Relaxed structures: PbTiO3/NaSbO3 on LaAl0.75Ga0.25O3(001)

Each layer is strained to the substrate's lattice, and an alloy is one ordered cell. In a superlattice, the layers' middles were held while the interfaces relaxed.

Bulk PbTiO3, strained in its (001) plane, started from a⁻a⁻c⁺ tilts (PbTiO3), relaxed in r2SCAN:
{"group": "Pnma", "cell": {"a": 5.399, "b": 8.111, "c": 5.399}, "sites": [["O", "4c", 0, 0.75, 0.9995], ["O", "8d", 0.2212, 0.0002, 0.7212], ["Pb", "4c", 0.0001, 0.75, 0.5], ["Ti", "4a", 0, 0, 0]]}

Bulk NaSbO3, strained in its (001) plane, started from a⁻a⁻c⁺ tilts (NaSbO3), relaxed in r2SCAN:
{"group": "Pnma", "cell": {"a": 5.399, "b": 7.695, "c": 5.399}, "sites": [["Na", "4c", 0.0382, 0.75, 0.4934], ["O", "4c", 0.0232, 0.25, 0.0864], ["O", "8d", 0.2023, 0.0445, 0.7007], ["Sb", "4a", 0, 0, 0]]}

Bulk NaSbO3, strained in its (001) plane, started from a⁻a⁻c⁻ tilts (NaSbO3), relaxed in r2SCAN:
{"group": "C2/c", "cell": {"a": 9.442, "b": 5.399, "c": 5.399, "beta": 124.81}, "sites": [["Na", "4e", 0, 0.246, 0.75], ["O", "4e", 0, 0.1749, 0.25], ["O", "8f", 0.2133, 0.4507, 0.7627], ["Sb", "4d", 0.25, 0.25, 0.5]]}

A superlattice of the two layers (11 Na, 72 O, 13 Pb, 11 Sb and 13 Ti atoms), relaxed in r2SCAN:
120
Lattice="5.399 0 0 0 5.399 0 0 -0.004 47.5213" pbc="T T T"
Sb 0.008 5.374 0.024
Ti 2.676 2.673 0.137
O 3.832 1.133 0.173
O 4.256 3.806 0.179
Na 5.386 2.538 1.873
Na 2.723 5.231 1.872
O 0.413 0.095 1.953
O 2.339 2.764 1.951
O 3.767 1.064 3.536
O 4.328 3.768 3.526
Sb 2.706 2.691 3.878
Sb 5.392 5.392 3.87
O 1.082 1.6 4.2
O 1.616 4.298 4.195
Na 2.662 0.202 5.773
O 3.175 2.568 5.786
Na 0.039 2.904 5.775
O 4.926 5.264 5.784
O 1.083 1.608 7.353
O 1.616 4.307 7.353
Sb 0 0 7.695
Sb 2.7 2.7 7.695
O 3.783 1.092 8.038
O 4.316 3.791 8.038
O 0.466 0.125 9.619
Na 5.363 2.493 9.619
O 2.233 2.825 9.619
Na 2.735 5.193 9.619
O 3.783 1.092 11.201
O 4.316 3.791 11.201
Sb 0 0 11.543
Sb 2.7 2.7 11.543
O 1.083 1.608 11.885
O 1.616 4.307 11.885
Na 2.664 0.206 13.467
O 3.166 2.574 13.467
Na 0.036 2.906 13.467
O 4.933 5.274 13.467
O 1.079 1.611 15.04
O 1.617 4.313 15.07
Sb 5.392 0.006 15.386
Sb 2.7 2.698 15.385
O 3.771 1.085 15.717
O 4.317 3.79 15.73
O 0.422 0.163 17.309
Na 5.376 2.522 17.32
O 2.259 2.779 17.308
Na 2.714 5.203 17.308
O 4.309 3.794 18.923
O 3.752 1.071 18.981
Sb 5.397 0.004 19.235
Sb 2.687 2.699 19.239
O 1.643 4.353 19.396
O 1.037 1.659 19.562
O 2.971 2.747 21.195
O 5.198 5.291 21.199
Pb 2.694 0.042 21.395
Na 5.389 2.773 21.437
O 1.235 1.479 23.1
Ti 5.395 0.018 23.232
Ti 2.712 2.718 23.226
O 1.46 4.164 23.179
O 3.942 1.249 23.316
O 4.151 3.962 23.338
O 0.088 0.028 25.239
Pb 0.009 2.704 25.216
O 2.624 2.683 25.241
Pb 2.702 0.002 25.254
O 4.221 1.514 27.233
O 3.889 4.212 27.223
Ti 0.009 0.006 27.259
O 1.529 1.173 27.299
Ti 2.696 2.701 27.255
O 1.184 3.876 27.279
O 2.723 2.703 29.281
Pb 5.396 2.699 29.277
Pb 2.707 5.395 29.283
O 5.381 5.394 29.281
Ti 0 -0.002 31.3
O 3.875 1.174 31.303
O 1.176 1.522 31.298
Ti 2.7 2.698 31.3
O 4.223 3.873 31.303
O 1.524 4.222 31.298
O 0.004 -0.002 33.328
Pb 2.699 -0.002 33.328
Pb 0.001 2.698 33.328
O 2.695 2.698 33.328
Ti 0 -0.002 35.356
O 1.524 1.173 35.358
O 4.223 1.522 35.353
Ti 2.7 2.697 35.356
O 1.176 3.873 35.358
O 3.875 4.221 35.353
Pb 2.7 -0.002 37.383
O 5.395 -0.002 37.383
O 2.704 2.697 37.383
Pb 5.398 2.697 37.383
Ti 0.003 -0.002 39.344
O 3.878 1.172 39.416
O 1.163 1.528 39.39
O 4.23 3.882 39.416
O 1.524 4.238 39.389
Ti 2.698 2.698 39.451
O 0.039 0.004 41.44
Pb 2.696 -0.001 41.418
Pb 0.008 2.697 41.42
O 2.66 2.706 41.385
Ti 5.393 -0.004 43.346
O 4.203 1.508 43.394
O 3.894 4.216 43.389
O 1.48 1.22 43.49
Ti 2.712 2.698 43.548
O 1.203 3.923 43.493
Pb 2.705 0.004 45.438
O 2.821 2.699 45.438
Pb 5.396 2.704 45.44
O 5.231 5.377 45.538
O 1.161 1.541 47.33
O 1.572 4.219 47.334
